Relaxed structures from a DFT study of a Si dangling bond (backed by three Si, a centre of the Pb family) near the interface of SiO2 on Si0.75Ge0.25(110) strained to Si

They can include metastable forms and reference structures, such as a clean host or a free molecule. Learned potentials proposed many of the starting structures, and made any amorphous part.

A reaction's end (ClGe24H6O73Si128, net moment 1 μB), relaxed in r2SCAN:
232
Lattice="10.8886 0 0 0 11.5491 0 -0.1192 0.8476 31.2664" pbc="T T T"
Si 1.509 4.102 0.542
Si 1.495 0.327 0.61
Si 7.938 2.165 0.631
Si 7.976 6.083 0.63
Si 2.865 6.042 0.674
Si 1.465 7.906 0.65
Si 2.73 9.887 0.696
Si 6.637 0.22 0.849
Si 2.9 2.209 0.765
Si 6.69 4.14 0.832
Si 6.721 8.041 0.84
Si 8.08 9.942 0.8
Si 9.502 2.206 2.449
Si 0.011 0.307 2.499
Si 0.024 4.125 2.453
Si 9.503 6.03 2.46
Ge 0.024 7.955 2.57
Si 9.548 9.928 2.612
Si 4.033 6.053 2.706
Si 3.994 9.909 2.685
Si 5.352 0.253 2.776
Si 4.049 2.186 2.777
Ge 5.407 4.127 2.803
Ge 5.4 7.999 2.788
Si 1.245 0.274 4.535
Si 8.167 2.197 4.458
Si 1.292 4.163 4.484
Si 8.207 6.047 4.486
Si 6.792 0.292 4.608
Ge 2.619 2.203 4.632
Si 6.862 4.132 4.65
Si 2.674 6.05 4.598
Si 1.307 7.947 4.606
Ge 2.651 9.905 4.627
Ge 8.191 9.907 4.592
Si 6.83 7.949 4.664
Si 10.858 0.247 6.502
Ge 9.475 2.172 6.472
Si 5.477 4.146 6.547
Ge -0.013 4.154 6.489
Si 4.088 6.045 6.498
Si 9.504 6.091 6.456
Si -0.018 7.982 6.544
Si 5.465 0.26 6.55
Ge 4.084 2.21 6.571
Si 5.44 7.974 6.563
Si 4.088 9.902 6.553
Si 9.519 9.891 6.569
Ge 8.131 6.065 8.411
Ge 1.351 0.27 8.465
Si 6.801 0.268 8.478
Si 2.71 2.222 8.506
Si 8.135 2.192 8.459
Si 1.342 4.109 8.474
Si 6.785 4.104 8.482
Ge 2.726 6.051 8.468
Si 1.347 7.998 8.47
Si 6.756 8.007 8.516
Si 2.746 9.877 8.492
Si 8.154 9.899 8.486
Si 4.025 2.204 10.429
Si 9.495 2.189 10.388
Si -0.006 4.088 10.405
Ge 5.431 4.125 10.449
Si 4.089 6.083 10.423
Ge 9.551 6.064 10.385
Si 0.027 8.02 10.424
Si 9.521 9.9 10.402
Si -0.029 11.821 10.434
Ge 5.42 11.818 10.433
Si 5.439 7.988 10.472
Si 4.049 9.868 10.458
Si 2.688 2.188 12.345
Si 8.145 2.193 12.323
Si 1.325 4.1 12.348
Ge 2.688 6.059 12.344
Si 6.793 4.097 12.408
Ge 8.149 6.054 12.373
Si 1.333 8.021 12.392
Si 6.755 7.993 12.429
Si 2.719 9.907 12.404
Ge 8.175 9.899 12.376
Si 1.35 11.808 12.357
Si 6.788 11.834 12.394
Si 4.063 2.173 14.241
Ge 9.533 2.217 14.259
Si 5.434 4.075 14.328
Si 0.025 4.152 14.309
Ge 4.102 6.065 14.33
Si 9.559 6.076 14.286
Si 0.007 7.981 14.338
Si 5.427 11.825 14.313
Si 5.422 8.033 14.381
Si 4.036 9.923 14.378
Si 9.514 9.853 14.355
Ge 0.032 11.781 14.363
Si 2.782 2.165 16.183
Si 1.47 4.105 16.18
Si 6.786 4.122 16.244
Ge 8.1 6.091 16.16
Si 8.094 9.868 16.225
Si 6.794 11.793 16.228
Ge 8.208 2.189 16.276
Si 2.735 6.043 16.272
Ge 1.307 7.976 16.374
Si 6.667 8.015 16.381
Si 2.719 9.92 16.371
Si 1.364 11.845 16.366
Si 4.391 2.185 17.842
Si 9.506 5.968 18.034
Si 0.163 4.223 18.077
Si 9.672 2.328 18.188
Si 5.498 4.164 18.203
Si 4.013 5.982 18.229
Si 9.388 9.949 18.152
Si 5.496 11.741 18.177
Si 10.686 7.983 18.291
Si -0.068 11.785 18.274
Si 5.267 7.944 18.384
Si 3.975 9.977 18.392
O 8.58 5.517 19.331
O 8.635 2.759 19.4
O 8.502 10.097 19.545
O 6.43 11.742 19.531
O 6.385 4.104 19.596
O 0.875 4.482 19.558
O 3.089 5.918 19.591
O 3.064 10.296 19.743
O 0.668 11.426 19.705
Cl 2.509 2.114 19.778
O 6.092 7.675 19.808
Si 7.967 4.141 19.932
Si 1.871 5.362 20.489
Si 7.419 10.865 20.46
H 1.458 2.228 20.554
Si 0.291 7.944 20.594
Si 1.737 10.633 20.629
O 1.047 6.599 21.109
O 1.119 9.231 21.127
H 9.835 7.982 21.203
Si 6.099 8.2 21.334
O 6.634 9.728 21.307
O 8.278 4.163 21.491
O 8.079 11.9 21.512
O 2.428 4.496 21.73
O 4.616 8.225 22.004
O 1.961 11.503 21.97
O 6.98 7.229 22.308
O 4.925 4.02 22.588
O 3.113 2.118 22.739
Si 3.335 3.72 22.796
Si 7.681 0.857 22.997
O 6.593 2.046 22.981
Si 8.723 4.627 22.951
O 9.186 6.187 23.026
Si 2.076 0.977 23.218
O 9.962 3.739 23.46
Si 8.097 7.299 23.498
O 0.685 1.695 23.637
Si 6.072 3.442 23.596
Si 4.436 8.342 23.613
O 8.404 8.896 23.666
O 9.008 1.303 23.777
O 7.36 4.401 23.819
O 6.993 11.193 23.781
O 3.185 9.272 23.989
Si 10.194 2.307 24.184
O 4.136 6.867 24.231
O 5.806 8.948 24.245
O 2.933 4.132 24.32
Si 7.21 9.742 24.412
O 2.628 11.749 24.523
H 0.344 9.142 24.834
O 0.753 10.01 24.858
O 5.341 3.288 25.045
Si 2.348 10.225 24.999
O 7.83 6.872 25.059
Si 3.909 3.829 25.589
O 10.123 2.542 25.791
Si 3.638 6.709 25.771
O 2.034 6.973 25.872
O 7.568 9.955 25.974
O 10.309 7.162 26.111
O 9.079 4.894 26.334
Si 8.825 6.491 26.284
O 4.042 5.254 26.356
H 6.659 0.743 26.497
O 3.27 2.701 26.535
O 2.838 9.989 26.528
O 4.407 7.863 26.59
Si 0.818 7.037 26.933
Si 9.462 3.449 26.957
Si 6.75 10.923 27.003
O 5.283 10.315 27.201
Si 4.071 9.28 27.297
O 8.122 2.81 27.616
O 8.162 7.054 27.642
O 1.378 1.311 27.787
O 0.881 5.748 27.878
O 1.004 8.297 27.912
Si 2.652 2.284 27.955
O 10.471 3.586 28.22
O 7.47 10.902 28.451
O 9.864 12.043 28.54
O 2.171 3.627 28.732
O 9.674 9.441 28.707
Si 0.79 4.463 28.828
O 3.741 1.486 28.851
O 7.388 4.964 28.92
O 3.855 8.884 28.855
Si 7.452 3.365 28.985
Si 7.441 6.563 28.994
Si 0.538 12.132 28.956
O 5.928 2.853 29.068
O 5.935 7.16 29.081
Si 0.346 9.19 29.066
O 1.106 10.622 29.127
Si 8.929 10.83 29.089
Si 4.806 2.072 29.916
Si 4.775 7.993 29.853
O 8.307 2.916 30.301
O 8.333 6.989 30.292
O 0.66 1.341 30.385
O 0.546 4.878 30.373
O 0.461 8.529 30.534
O 3.796 6.978 30.655
O 8.868 10.924 30.697
O 5.528 0.914 30.781
H 3.557 10.751 30.824
O 4.006 3.063 30.913
O 5.518 9.01 30.864
H 5.598 5.035 30.98

A reaction's end (ClGe24H6O73Si128, net moment 1 μB), relaxed in r2SCAN:
232
Lattice="10.8886 0 0 0 11.5491 0 -0.1192 0.8476 31.2664" pbc="T T T"
Si 1.51 4.099 0.534
Si 1.493 0.326 0.605
Si 7.934 2.165 0.625
Si 7.973 6.081 0.612
Si 1.463 7.904 0.648
Si 2.864 6.043 0.665
Si 2.727 9.885 0.696
Si 6.637 0.218 0.849
Si 2.9 2.205 0.762
Si 6.684 4.14 0.824
Si 6.719 8.039 0.831
Si 8.08 9.939 0.794
Si 9.496 2.206 2.447
Si 0.02 4.124 2.447
Si 0.005 0.307 2.494
Si 9.495 6.027 2.452
Ge 0.017 7.952 2.566
Si 9.543 9.927 2.61
Si 4.026 6.051 2.702
Si 3.989 9.907 2.685
Si 5.347 0.251 2.774
Si 4.044 2.184 2.778
Ge 5.402 4.126 2.798
Ge 5.396 7.996 2.781
Si 1.236 0.273 4.532
Si 8.158 2.197 4.456
Si 1.282 4.162 4.482
Si 8.197 6.046 4.482
Si 6.782 0.292 4.608
Ge 2.61 2.202 4.634
Si 6.852 4.132 4.649
Si 2.666 6.049 4.596
Si 1.297 7.945 4.606
Ge 2.642 9.904 4.626
Ge 8.182 9.905 4.59
Si 6.82 7.948 4.662
Si 10.845 0.247 6.5
Si 5.452 0.259 6.55
Ge 9.461 2.172 6.472
Si 5.464 4.146 6.547
Ge -0.026 4.153 6.486
Si 4.074 6.044 6.503
Si 9.491 6.09 6.456
Si 10.858 7.981 6.544
Ge 4.069 2.21 6.579
Si 5.427 7.973 6.561
Si 4.074 9.901 6.556
Si 9.506 9.891 6.57
Ge 8.115 6.064 8.413
Ge 1.334 0.27 8.466
Si 6.784 0.266 8.479
Si 2.693 2.222 8.516
Si 8.117 2.191 8.46
Si 1.325 4.109 8.475
Si 6.767 4.104 8.486
Ge 2.709 6.051 8.476
Si 1.329 7.997 8.475
Si 6.739 8.007 8.517
Si 2.728 9.877 8.495
Si 8.138 9.898 8.487
Si 4.006 2.204 10.446
Si 9.474 2.19 10.391
Si -0.025 4.088 10.405
Si 4.065 6.085 10.439
Ge 9.53 6.064 10.391
Si 0.005 8.019 10.429
Si 9.5 9.9 10.407
Ge 5.397 11.816 10.433
Si 10.841 11.821 10.435
Ge 5.41 4.127 10.454
Si 5.418 7.988 10.472
Si 4.024 9.865 10.466
Si 8.116 2.196 12.325
Si 1.305 4.101 12.348
Si 2.669 2.191 12.366
Si 6.769 4.103 12.417
Ge 2.663 6.064 12.367
Ge 8.124 6.059 12.38
Si 1.295 8.019 12.407
Si 6.723 7.991 12.433
Si 2.691 9.899 12.414
Ge 8.148 9.897 12.381
Si 1.332 11.809 12.356
Si 6.763 11.834 12.394
Si 4.048 2.18 14.268
Ge 9.511 2.223 14.268
Si 5.404 4.091 14.332
Si -0.001 4.158 14.297
Si 9.526 6.069 14.298
Si 5.384 11.815 14.299
Ge 4.053 6.068 14.38
Si -0.031 7.984 14.362
Si 5.4 8.025 14.395
Si 4 9.91 14.395
Si 9.488 9.869 14.358
Ge 0.011 11.788 14.354
Si 2.75 2.177 16.202
Ge 8.095 2.193 16.219
Si 1.4 4.093 16.184
Ge 8.106 6.063 16.203
Si 8.08 9.897 16.232
Si 6.736 11.793 16.218
Si 6.721 4.13 16.273
Si 2.68 6.034 16.34
Si 1.338 11.853 16.35
Ge 1.272 7.981 16.398
Si 6.704 8.015 16.362
Si 2.689 9.925 16.397
Si 4.171 2.185 18.073
Si 9.505 5.949 18.097
Si 0.239 4.237 18.182
Si 5.41 4.155 18.238
Si 9.372 9.979 18.163
Si 5.457 11.784 18.175
Si 4.031 6.052 18.269
Si 5.329 7.972 18.337
Si 10.658 7.998 18.319
Si -0.038 11.789 18.285
Si 4.009 9.968 18.386
Si 10.081 2.35 19.076
O 8.48 2.806 19.16
O 1.269 4.644 19.396
O 8.508 5.543 19.355
O 8.476 10.116 19.544
O 6.399 11.754 19.526
O 6.304 4.13 19.635
O 0.864 11.333 19.582
Cl 2.92 2.089 19.73
O 3.291 6.178 19.745
O 6.125 7.707 19.777
O 3.206 10.206 19.816
Si 7.896 4.14 19.896
H 10.58 2.279 20.483
Si 2.042 5.494 20.514
Si 7.388 10.879 20.456
Si 0.313 7.97 20.619
Si 1.844 10.602 20.623
O 1.056 6.614 21.121
O 1.171 9.234 21.15
H 9.867 8.024 21.246
Si 6.107 8.201 21.313
O 6.619 9.739 21.31
O 8.334 4.052 21.433
O 8.061 11.922 21.493
O 2.524 4.575 21.739
O 2.012 11.521 21.933
O 4.631 8.199 21.997
O 7 7.221 22.267
O 4.97 4.013 22.602
O 3.118 2.148 22.706
Si 3.377 3.739 22.797
Si 8.759 4.581 22.89
O 9.196 6.149 22.945
Si 7.695 0.84 23.001
O 6.586 2.006 23.026
Si 2.106 0.989 23.186
O 10.002 3.722 23.435
Si 8.123 7.263 23.451
O 0.711 1.668 23.647
Si 6.102 3.425 23.612
Si 4.462 8.323 23.605
O 8.44 8.856 23.643
O 9.031 1.294 23.754
O 7.407 4.369 23.775
O 7.044 11.153 23.777
O 3.223 9.267 23.983
Si 10.22 2.292 24.169
O 4.146 6.852 24.229
O 5.842 8.912 24.231
O 2.972 4.128 24.326
Si 7.25 9.698 24.4
O 2.686 11.757 24.483
H 0.384 9.167 24.787
O 0.79 10.036 24.819
O 7.86 6.829 25.013
Si 2.386 10.242 24.971
O 5.385 3.311 25.071
Si 3.939 3.832 25.601
O 10.127 2.53 25.776
Si 3.644 6.705 25.768
O 2.038 6.963 25.865
O 7.6 9.907 25.965
O 10.313 7.153 26.106
O 9.09 4.88 26.329
Si 8.832 6.473 26.263
O 4.051 5.258 26.37
O 3.299 2.697 26.54
O 2.854 10.007 26.51
H 6.715 12.261 26.454
O 4.408 7.867 26.579
Si 9.471 3.434 26.947
Si 0.823 7.031 26.926
Si 6.782 10.896 26.975
O 5.305 10.312 27.168
Si 4.083 9.29 27.278
O 8.131 2.8 27.613
O 8.146 7.04 27.611
O 1.387 1.309 27.779
O 0.883 5.746 27.877
O 1.013 8.295 27.9
Si 2.662 2.28 27.951
O 10.482 3.573 28.209
O 7.482 10.886 28.434
O 9.872 12.036 28.533
O 2.18 3.624 28.726
O 9.684 9.434 28.703
Si 0.795 4.455 28.82
O 3.867 8.901 28.839
O 3.741 1.477 28.856
O 7.382 4.958 28.908
Si 0.546 12.128 28.947
Si 7.455 3.359 28.977
Si 7.435 6.557 28.973
O 5.932 2.842 29.064
O 5.93 7.159 29.069
Si 0.357 9.186 29.057
O 1.116 10.618 29.12
Si 8.937 10.823 29.081
Si 4.775 7.999 29.839
Si 4.809 2.065 29.915
O 8.308 2.918 30.297
O 8.326 6.985 30.273
O 0.665 1.337 30.377
O 0.546 4.868 30.366
O 0.469 8.525 30.526
O 3.789 6.991 30.643
O 8.866 10.92 30.689
O 5.53 0.906 30.781
H 3.556 10.747 30.826
O 4.011 3.056 30.915
O 5.521 9.011 30.853
H 5.59 5.033 30.974

A reaction's end (ClGe24H6O73Si128, net moment 1 μB), relaxed in r2SCAN:
232
Lattice="10.8886 0 0 0 11.5491 0 -0.1192 0.8476 31.2664" pbc="T T T"
Si 1.505 4.107 0.541
Si 1.491 0.331 0.607
Si 7.935 2.171 0.628
Si 7.974 6.086 0.627
Si 2.861 6.048 0.67
Si 1.461 7.911 0.651
Si 2.727 9.892 0.693
Si 2.896 2.213 0.762
Si 6.687 4.145 0.83
Si 6.72 8.044 0.84
Si 8.079 9.946 0.801
Si 6.637 0.224 0.852
Si 9.5 2.211 2.446
Si 0.009 0.312 2.496
Si 0.022 4.13 2.451
Si 9.501 6.034 2.457
Ge 0.022 7.959 2.571
Si 9.547 9.932 2.611
Si 4.029 6.057 2.703
Si 3.992 9.913 2.681
Si 5.348 0.257 2.775
Si 4.045 2.19 2.773
Ge 5.402 4.131 2.799
Ge 5.398 8.003 2.786
Si 1.244 0.278 4.531
Si 8.164 2.202 4.454
Si 1.29 4.168 4.481
Si 8.203 6.052 4.482
Si 6.79 0.297 4.605
Ge 2.616 2.207 4.628
Si 6.859 4.137 4.646
Si 2.673 6.054 4.596
Si 1.306 7.951 4.605
Ge 2.65 9.91 4.624
Ge 8.188 9.911 4.588
Si 6.827 7.954 4.662
Si 5.463 0.265 6.546
Si 10.855 0.251 6.497
Ge 9.473 2.177 6.467
Ge -0.016 4.159 6.483
Si 5.475 4.151 6.543
Si 4.086 6.049 6.496
Si 9.502 6.096 6.451
Si -0.02 7.987 6.54
Ge 4.082 2.214 6.565
Si 5.437 7.979 6.56
Si 4.086 9.907 6.55
Si 9.517 9.896 6.564
Ge 8.129 6.07 8.407
Ge 1.348 0.275 8.459
Si 6.801 0.272 8.473
Si 2.707 2.227 8.498
Si 8.134 2.196 8.455
Si 1.339 4.113 8.467
Si 6.784 4.108 8.478
Ge 2.722 6.055 8.465
Si 1.344 8.002 8.466
Si 6.754 8.012 8.512
Si 2.743 9.882 8.489
Si 8.152 9.903 8.48
Si 4.023 2.209 10.418
Si 9.493 2.193 10.385
Si -0.008 4.092 10.397
Ge 5.429 4.129 10.443
Si 4.088 6.087 10.419
Ge 9.549 6.069 10.381
Si 0.025 8.024 10.419
Si 9.518 9.904 10.396
Si -0.031 11.825 10.428
Ge 5.419 11.824 10.426
Si 5.435 7.993 10.466
Si 4.048 9.874 10.453
Si 2.692 2.192 12.333
Si 8.137 2.199 12.316
Si 1.33 4.104 12.333
Ge 2.691 6.064 12.343
Si 1.354 11.812 12.346
Si 6.784 4.103 12.406
Ge 8.141 6.06 12.365
Si 1.338 8.026 12.381
Si 6.748 7.996 12.424
Si 2.724 9.911 12.401
Ge 8.166 9.903 12.367
Si 6.779 11.839 12.392
Si 4.053 2.179 14.243
Ge 9.532 2.224 14.246
Si 5.431 4.079 14.332
Si 0.018 4.162 14.281
Ge 4.101 6.071 14.336
Si 9.559 6.086 14.27
Si 0.01 7.986 14.321
Si 9.517 9.853 14.335
Ge 0.025 11.784 14.341
Si 5.423 11.834 14.317
Si 5.428 8.035 14.387
Si 4.041 9.926 14.378
Si 2.735 2.173 16.159
Si 1.445 4.12 16.157
Si 6.792 4.124 16.242
Ge 8.127 6.083 16.159
Si 8.109 9.875 16.208
Si 6.809 11.799 16.218
Ge 8.217 2.195 16.267
Si 2.727 6.047 16.279
Ge 1.299 7.983 16.365
Si 6.692 8.012 16.381
Si 2.711 9.926 16.367
Si 1.343 11.843 16.35
Si 4.49 2.197 17.642
Si 0.183 4.21 18.084
Si 9.52 5.962 18.053
Si 9.379 9.973 18.149
Si 5.502 11.741 18.148
Si 9.673 2.332 18.184
Si 5.506 4.175 18.192
Si 4.016 5.988 18.232
Si 10.666 8 18.274
Si -0.059 11.798 18.276
Si 5.274 7.948 18.373
Si 3.983 9.983 18.377
O 8.566 5.511 19.331
O 8.622 2.755 19.388
O 1.015 4.357 19.521
O 8.456 10.136 19.517
O 6.369 4.091 19.604
O 3.129 5.919 19.622
O 6.362 11.767 19.561
O 0.743 11.491 19.683
O 6.082 7.682 19.809
O 3.111 10.329 19.753
Cl 2.889 2.135 19.923
Si 7.955 4.132 19.929
Si 1.893 5.336 20.479
Si 7.383 10.884 20.457
H 3.83 1.578 20.6
Si 0.293 7.953 20.557
Si 1.762 10.65 20.617
O 1.002 6.564 21.025
O 1.142 9.235 21.082
H 9.854 8.012 21.201
Si 6.085 8.207 21.333
O 6.617 9.737 21.306
O 8.273 4.149 21.489
O 8.05 11.916 21.508
O 2.413 4.534 21.778
O 4.603 8.228 22.008
O 1.997 11.509 21.965
O 6.968 7.237 22.307
O 4.902 4.029 22.608
O 3.106 2.134 22.793
Si 3.311 3.746 22.838
Si 8.716 4.63 22.944
Si 7.656 0.868 22.996
O 6.556 2.047 22.981
O 9.174 6.191 23.01
Si 2.055 0.981 23.225
O 9.957 3.751 23.466
Si 8.09 7.305 23.492
O 0.658 1.684 23.631
Si 6.057 3.45 23.606
Si 4.428 8.343 23.618
O 8.395 8.902 23.663
O 8.977 1.325 23.775
O 7.353 4.401 23.814
O 6.978 11.197 23.78
O 3.176 9.272 23.996
Si 10.176 2.314 24.182
O 4.134 6.868 24.24
O 5.799 8.951 24.246
O 2.921 4.153 24.362
Si 7.201 9.746 24.411
O 2.598 11.745 24.529
H 0.326 9.127 24.883
O 0.736 9.994 24.858
Si 2.33 10.218 25.004
O 5.338 3.302 25.06
O 7.832 6.873 25.054
Si 3.911 3.841 25.619
O 10.114 2.542 25.79
Si 3.641 6.717 25.783
O 2.036 6.976 25.883
O 7.56 9.961 25.972
O 10.31 7.164 26.11
O 9.078 4.896 26.332
Si 8.824 6.493 26.282
O 4.051 5.268 26.381
H 6.665 0.753 26.496
O 2.822 9.989 26.534
O 3.278 2.706 26.557
O 4.409 7.878 26.59
Si 0.816 7.034 26.939
Si 9.456 3.45 26.957
Si 6.744 10.932 27
O 5.269 10.337 27.189
Si 4.066 9.294 27.298
O 8.114 2.813 27.612
O 8.16 7.056 27.638
O 1.372 1.312 27.787
O 0.877 5.742 27.877
O 0.995 8.293 27.92
Si 2.646 2.282 27.969
O 10.463 3.584 28.22
O 7.461 10.902 28.449
O 9.856 12.043 28.535
O 2.162 3.623 28.745
O 9.665 9.442 28.705
Si 0.781 4.46 28.833
O 3.731 1.48 28.866
O 7.376 4.967 28.912
O 3.856 8.897 28.855
Si 7.442 3.368 28.981
Si 7.435 6.566 28.99
Si 0.529 12.132 28.955
O 5.919 2.852 29.061
O 5.932 7.169 29.077
Si 0.336 9.191 29.07
O 1.097 10.622 29.126
Si 8.921 10.832 29.087
Si 4.803 2.072 29.92
Si 4.773 8.001 29.852
O 8.299 2.922 30.296
O 8.329 6.988 30.288
O 0.651 1.342 30.384
O 0.534 4.883 30.375
O 0.449 8.534 30.54
O 3.793 6.985 30.65
O 8.862 10.928 30.693
O 5.53 0.916 30.782
H 3.553 10.754 30.821
O 4.007 3.068 30.915
O 5.518 9.016 30.863
H 5.598 5.04 30.976

A reaction's end (ClGe24H6O73Si128, net moment 1 μB), relaxed in r2SCAN:
232
Lattice="10.8886 0 0 0 11.5491 0 -0.1192 0.8476 31.2664" pbc="T T T"
Si 1.505 4.104 0.538
Si 1.492 0.331 0.611
Si 7.934 2.17 0.629
Si 7.969 6.088 0.63
Si 1.462 7.91 0.646
Si 2.861 6.045 0.669
Si 2.726 9.891 0.696
Si 6.632 0.225 0.846
Si 2.897 2.212 0.766
Si 6.685 4.144 0.831
Si 6.713 8.046 0.838
Si 8.075 9.946 0.797
Si 9.497 2.211 2.449
Si 0.006 0.312 2.499
Si 0.02 4.13 2.451
Si 9.498 6.034 2.461
Ge 0.018 7.96 2.566
Si 9.542 9.933 2.611
Si 4.027 6.057 2.704
Si 3.989 9.914 2.685
Si 5.347 0.257 2.774
Si 4.045 2.19 2.78
Ge 5.402 4.132 2.802
Ge 5.395 8.004 2.788
Si 1.24 0.279 4.537
Si 8.163 2.202 4.458
Si 1.286 4.168 4.485
Si 8.202 6.052 4.489
Si 6.786 0.298 4.607
Ge 2.614 2.208 4.638
Si 2.669 6.055 4.596
Si 1.3 7.952 4.604
Ge 2.646 9.91 4.628
Ge 8.186 9.912 4.593
Si 6.857 4.137 4.65
Si 6.825 7.954 4.665
Si 5.459 0.266 6.549
Si 10.852 0.253 6.505
Ge 9.469 2.178 6.473
Ge -0.018 4.159 6.491
Si 5.471 4.152 6.547
Si 4.082 6.05 6.497
Si 9.498 6.096 6.461
Si -0.025 7.987 6.543
Ge 4.077 2.216 6.581
Si 5.435 7.98 6.564
Si 4.083 9.907 6.554
Si 9.513 9.897 6.573
Ge 8.125 6.07 8.419
Ge 1.347 0.275 8.469
Si 6.793 0.274 8.477
Si 2.704 2.228 8.521
Si 8.127 2.198 8.46
Si 1.337 4.115 8.478
Si 6.776 4.11 8.484
Ge 2.721 6.058 8.467
Si 1.341 8.003 8.469
Si 6.75 8.014 8.519
Si 2.741 9.882 8.493
Si 8.147 9.906 8.492
Si 9.492 2.196 10.386
Si -0.01 4.094 10.41
Si 4.08 6.093 10.425
Ge 9.546 6.071 10.394
Si 0.021 8.026 10.423
Si 9.517 9.907 10.409
Si -0.033 11.828 10.437
Ge 5.41 11.824 10.431
Si 4.013 2.209 10.454
Ge 5.42 4.132 10.451
Si 5.435 7.994 10.477
Si 4.04 9.871 10.462
Si 8.143 2.201 12.318
Ge 2.676 6.07 12.344
Si 2.678 2.196 12.38
Si 1.317 4.109 12.36
Si 6.791 4.103 12.402
Ge 8.147 6.059 12.387
Si 1.31 8.028 12.399
Si 6.754 8 12.435
Si 2.706 9.911 12.406
Ge 8.173 9.908 12.387
Si 1.341 11.815 12.366
Si 6.787 11.841 12.381
Si 4.069 2.18 14.276
Ge 9.528 2.226 14.255
Si 5.431 4.085 14.315
Si 0.028 4.153 14.326
Ge 4.099 6.072 14.321
Si 9.54 6.071 14.318
Si -0.025 7.99 14.345
Si 5.424 11.83 14.29
Si 5.415 8.043 14.382
Si 4.028 9.934 14.375
Si 9.492 9.874 14.384
Ge 0.03 11.795 14.375
Si 1.492 4.087 16.194
Si 6.754 4.111 16.243
Si 2.72 6.05 16.248
Ge 8.072 6.088 16.198
Si 6.77 11.824 16.207
Si 2.844 2.168 16.254
Ge 8.201 2.202 16.269
Ge 1.31 7.986 16.347
Si 8.069 9.89 16.266
Si 6.652 8.027 16.387
Si 2.704 9.934 16.36
Si 1.372 11.879 16.38
Si 9.536 5.99 18.033
Si 0.167 4.221 18.077
Si 9.644 2.352 18.19
Si 5.468 4.215 18.208
Si 3.98 6.013 18.205
Si 9.418 9.95 18.165
Si 5.488 11.694 18.158
Si 4.28 2.184 18.302
Si 10.72 7.993 18.266
Si 10.813 11.818 18.28
Si 5.252 7.952 18.383
Si 3.943 9.966 18.385
O 8.577 2.817 19.364
O 8.684 5.576 19.389
O 6.521 11.585 19.428
Cl 2.584 2.13 19.529
H 5.208 2.062 19.551
O 6.412 4.303 19.561
O 0.857 4.481 19.562
O 3.051 5.945 19.558
O 8.615 10.031 19.614
O 3.039 10.291 19.732
O 0.666 11.471 19.705
O 6.082 7.675 19.801
Si 7.981 4.219 19.931
Si 1.859 5.364 20.477
Si 7.477 10.802 20.458
Si 0.284 7.944 20.584
Si 1.716 10.65 20.62
O 1.045 6.606 21.108
O 1.082 9.251 21.113
H 9.822 7.961 21.172
Si 6.104 8.18 21.334
O 6.677 9.692 21.321
O 8.262 4.171 21.495
O 8.068 11.9 21.484
O 2.459 4.51 21.699
O 4.619 8.23 21.996
O 1.966 11.504 21.958
O 6.97 7.2 22.312
O 4.943 4.019 22.575
O 3.126 2.119 22.678
Si 3.349 3.717 22.762
Si 7.691 0.854 22.977
O 6.605 2.042 22.973
Si 8.726 4.625 22.952
O 9.189 6.185 23.032
Si 2.088 0.994 23.188
O 9.969 3.739 23.45
Si 8.092 7.289 23.498
O 0.707 1.708 23.643
Si 6.08 3.437 23.589
Si 4.435 8.349 23.605
O 9.029 1.294 23.742
O 8.402 8.885 23.656
O 7.37 4.392 23.83
O 7.008 11.19 23.766
O 3.186 9.28 23.978
Si 10.204 2.305 24.169
O 4.13 6.873 24.22
O 5.806 8.951 24.239
O 2.938 4.115 24.289
Si 7.214 9.74 24.401
O 2.656 11.769 24.495
H 0.359 9.176 24.814
O 0.765 10.045 24.844
O 5.34 3.279 25.034
Si 2.362 10.252 24.981
O 7.821 6.87 25.06
Si 3.905 3.822 25.566
O 10.108 2.538 25.778
Si 3.629 6.709 25.757
O 2.024 6.969 25.862
O 7.576 9.955 25.962
O 10.302 7.169 26.11
O 9.079 4.897 26.332
O 4.032 5.25 26.332
Si 8.82 6.493 26.283
H 6.658 0.739 26.487
O 3.264 2.702 26.521
O 2.849 10.008 26.512
O 4.393 7.86 26.584
Si 9.46 3.449 26.948
Si 0.813 7.043 26.927
Si 6.756 10.92 26.992
O 5.294 10.303 27.195
Si 4.07 9.283 27.286
O 8.122 2.814 27.616
O 8.159 7.058 27.641
O 1.377 1.318 27.785
Si 2.652 2.292 27.944
O 0.872 5.762 27.883
O 1.007 8.31 27.897
O 10.475 3.586 28.206
O 7.475 10.904 28.441
O 9.865 12.048 28.542
O 2.174 3.637 28.72
O 9.678 9.446 28.704
O 3.741 1.496 28.843
Si 0.788 4.467 28.821
O 3.851 8.89 28.846
O 7.389 4.969 28.923
Si 7.453 3.37 28.984
Si 7.437 6.568 28.994
Si 0.539 12.138 28.955
O 5.928 2.861 29.071
O 5.931 7.164 29.08
Si 0.351 9.197 29.058
O 1.109 10.629 29.126
Si 8.931 10.834 29.085
Si 4.769 7.999 29.847
Si 4.803 2.078 29.913
O 8.308 2.921 30.301
O 8.327 6.996 30.293
O 0.661 1.347 30.385
O 0.543 4.873 30.369
O 0.467 8.53 30.525
O 3.79 6.985 30.65
O 8.863 10.924 30.694
O 5.523 0.918 30.777
H 3.555 10.756 30.826
O 4.002 3.065 30.914
O 5.512 9.014 30.861
H 5.592 5.039 30.98
